Relaxed structures: C2/c Lu2SiO5(10-1) on F-43m InP(110)

2 cells of Lu2SiO5(10-1) on 6 of InP(110), with [101] along [001]; the film is strained by −3.9% and −4.9% in the plane and +2.5% along its normal. The learned potential PET-MAD placed the film on the substrate, for up to three pairs of terminations. DFT then relaxed up to 6 Å on each side of the interface, with the rest of the substrate held and the rest of the film rigid, and the same atoms of each slab alone.

The strained slab of C2/c Lu2SiO5(10-1) alone (64 Lu, 160 O and 32 Si atoms), relaxed in r2SCAN+rVV10:
256
Lattice="0 11.772 0 -12.4861 0 0 0 0 33.6" pbc="T T F"
O -8.588 4.363 6.899
O -2.345 4.363 6.899
O -12.214 10.249 6.901
O -5.971 10.249 6.901
O -7.453 0.816 7.101
O -1.21 0.816 7.101
O -7.108 6.703 7.101
O -0.865 6.702 7.102
Si -8.234 5.698 7.722
Si -1.991 5.698 7.722
Si -6.328 11.584 7.723
Si -0.085 11.584 7.723
Lu -7.431 2.849 7.761
Lu -1.188 2.849 7.761
Lu -7.131 8.736 7.761
Lu -0.888 8.736 7.761
O -11.674 3.459 7.851
O -5.43 3.459 7.852
O -9.132 9.345 7.851
O -2.888 9.345 7.851
O -11.268 0.565 8.348
O -5.025 0.565 8.348
O -9.538 6.45 8.345
O -3.295 6.45 8.345
Lu -11.494 5.47 8.411
Lu -5.251 5.47 8.411
Lu -9.313 11.356 8.41
Lu -3.069 11.356 8.41
O -7.373 5.074 8.993
O -1.131 5.073 8.993
O -7.19 10.96 8.993
O -0.947 10.96 8.993
O -9.043 1.668 9.163
O -2.8 1.668 9.163
O -11.763 7.553 9.165
O -5.519 7.553 9.165
Lu -11.013 2.499 9.628
Lu -4.77 2.499 9.628
Lu -9.793 8.384 9.626
Lu -3.55 8.385 9.626
O -6.843 2.518 9.954
O -0.6 2.518 9.954
O -7.72 8.403 9.953
O -1.477 8.403 9.953
O -11.262 4.545 10.397
O -5.019 4.545 10.398
O -9.545 10.43 10.396
O -3.302 10.43 10.396
Si -8.235 1.968 10.546
Si -1.992 1.968 10.546
Si -6.329 7.854 10.546
Si -0.086 7.854 10.546
Lu -7.204 4.639 11.047
Lu -0.961 4.639 11.047
Lu -7.361 10.525 11.047
Lu -1.118 10.525 11.047
O -8.934 3.286 11.139
O -2.691 3.286 11.139
O -11.874 9.172 11.141
O -5.631 9.172 11.141
O -8.087 0.769 11.553
O -1.844 0.769 11.553
O -6.478 6.656 11.554
O -0.235 6.656 11.554
O -11.062 2.054 11.961
O -4.819 2.054 11.961
O -9.744 7.941 11.961
O -3.501 7.941 11.961
O -8.716 5.525 12.425
O -2.473 5.525 12.425
O -12.091 11.41 12.422
O -5.848 11.41 12.422
Lu -10.472 4.11 12.478
Lu -4.229 4.11 12.478
Lu -10.335 9.997 12.476
Lu -4.092 9.997 12.476
O -6.378 4.328 12.942
O -0.135 4.328 12.942
O -8.187 10.215 12.942
O -1.944 10.215 12.942
Si -11.366 0.933 13.071
Si -5.123 0.933 13.071
Si -9.444 6.82 13.072
Si -3.201 6.82 13.072
Lu -7.938 0.499 13.692
Lu -1.695 0.499 13.692
Lu -6.629 6.384 13.694
Lu -0.386 6.384 13.694
O -10.092 0.263 13.789
O -3.849 0.263 13.789
O -10.718 6.149 13.786
O -4.475 6.149 13.786
O -8.537 2.521 14.242
O -2.294 2.521 14.242
O -12.273 8.404 14.248
O -6.029 8.404 14.248
O -12.278 1.413 14.316
O -6.035 1.413 14.316
O -8.534 7.3 14.319
O -2.291 7.3 14.319
O -10.722 3.666 14.78
O -4.479 3.666 14.78
O -10.089 9.556 14.778
O -3.846 9.556 14.778
Lu -6.63 3.433 14.872
Lu -0.387 3.433 14.872
Lu -7.938 9.319 14.871
Lu -1.695 9.319 14.871
Si -9.445 2.998 15.492
Si -3.202 2.998 15.492
Si -11.363 8.887 15.495
Si -5.12 8.887 15.495
O -6.38 5.49 15.624
O -0.137 5.49 15.624
O -8.184 11.374 15.622
O -1.941 11.374 15.622
Lu -10.444 5.722 16.044
Lu -4.201 5.722 16.044
Lu -10.364 11.606 16.044
Lu -4.121 11.606 16.044
O -8.744 4.305 16.142
O -2.501 4.305 16.142
O -12.063 10.191 16.146
O -5.82 10.191 16.146
O -9.724 1.869 16.576
O -3.481 1.869 16.576
O -11.078 7.758 16.576
O -4.835 7.758 16.576
O -6.61 3.081 17.046
O -0.367 3.081 17.046
O -7.955 8.966 17.045
O -1.712 8.966 17.045
O -11.862 0.648 17.477
O -5.619 0.648 17.477
O -8.945 6.533 17.475
O -2.701 6.533 17.475
Lu -7.246 5.117 17.577
Lu -1.003 5.117 17.577
Lu -7.32 11.001 17.575
Lu -1.077 11.001 17.575
O -11.308 5.348 17.998
O -5.065 5.348 17.998
O -9.499 11.233 17.998
O -3.256 11.233 17.998
Si -6.322 1.953 18.128
Si -0.079 1.953 18.128
Si -8.244 7.838 18.127
Si -2.001 7.838 18.127
Lu -9.751 1.517 18.75
Lu -3.507 1.517 18.75
Lu -11.06 7.404 18.748
Lu -4.817 7.404 18.748
O -7.597 1.282 18.842
O -1.354 1.282 18.842
O -6.97 7.168 18.845
O -0.727 7.168 18.845
O -9.151 3.537 19.304
O -2.908 3.537 19.304
O -11.659 9.426 19.298
O -5.416 9.426 19.298
O -11.655 2.433 19.375
O -5.412 2.433 19.375
O -9.156 8.319 19.372
O -2.913 8.319 19.372
O -6.967 4.689 19.834
O -0.724 4.689 19.834
O -7.601 10.571 19.836
O -1.358 10.571 19.836
Lu -11.059 4.452 19.927
Lu -4.816 4.452 19.927
Lu -9.751 10.338 19.928
Lu -3.508 10.338 19.928
Si -6.324 9.903 20.548
Si -0.081 9.903 20.548
Si -8.241 4.02 20.55
Si -1.998 4.02 20.55
O -9.502 0.623 20.68
O -3.259 0.623 20.68
O -11.306 6.507 20.678
O -5.062 6.507 20.678
Lu -7.322 0.855 21.1
Lu -1.079 0.855 21.1
Lu -7.242 6.739 21.1
Lu -0.999 6.739 21.1
O -8.98 5.308 21.181
O -2.737 5.308 21.181
O -11.827 11.192 21.179
O -5.584 11.192 21.179
O -7.933 2.912 21.661
O -1.69 2.912 21.661
O -6.626 8.793 21.659
O -0.383 8.793 21.659
O -11.211 4.168 22.077
O -4.968 4.168 22.077
O -9.592 10.055 22.078
O -3.349 10.055 22.078
O -12.046 1.669 22.484
O -5.803 1.669 22.484
O -8.758 7.556 22.49
O -2.514 7.556 22.49
Lu -10.31 0.301 22.61
Lu -4.067 0.301 22.61
Lu -10.499 6.189 22.608
Lu -4.256 6.189 22.608
Si -11.355 2.98 23.092
Si -5.112 2.98 23.092
Si -9.45 8.867 23.095
Si -3.207 8.867 23.095
O -8.123 0.396 23.248
O -1.88 0.396 23.248
O -6.441 6.279 23.249
O -0.198 6.279 23.249
O -9.967 2.439 23.69
O -3.724 2.439 23.69
O -10.841 8.327 23.69
O -4.598 8.327 23.69
Lu -7.889 2.459 24.018
Lu -1.646 2.459 24.018
Lu -6.677 8.34 24.019
Lu -0.434 8.34 24.019
O -12.16 3.28 24.473
O -5.917 3.28 24.473
O -8.648 9.169 24.477
O -2.405 9.169 24.477
O -10.29 5.766 24.678
O -4.047 5.766 24.678
O -10.513 11.652 24.68
O -4.27 11.652 24.68
Lu -12.445 5.36 25.273
Lu -6.202 5.36 25.273
Lu -8.355 11.249 25.269
Lu -2.112 11.249 25.269
O -8.158 4.384 25.378
O -1.915 4.384 25.378
O -6.402 10.269 25.372
O -0.159 10.269 25.372
O -8.525 1.507 25.83
O -2.282 1.507 25.83
O -12.282 7.392 25.832
O -6.039 7.392 25.832
Lu -10.546 2.109 25.915
Lu -4.303 2.109 25.915
Lu -10.263 7.996 25.918
Lu -4.019 7.996 25.918
Si -9.464 5.147 25.974
Si -3.221 5.147 25.974
Si -11.342 11.033 25.975
Si -5.099 11.033 25.975
O -10.609 4.153 26.584
O -4.366 4.153 26.584
O -10.201 10.039 26.59
O -3.958 10.039 26.59
O -11.689 0.586 26.815
O -5.446 0.586 26.815
O -9.123 6.473 26.815
O -2.88 6.473 26.815
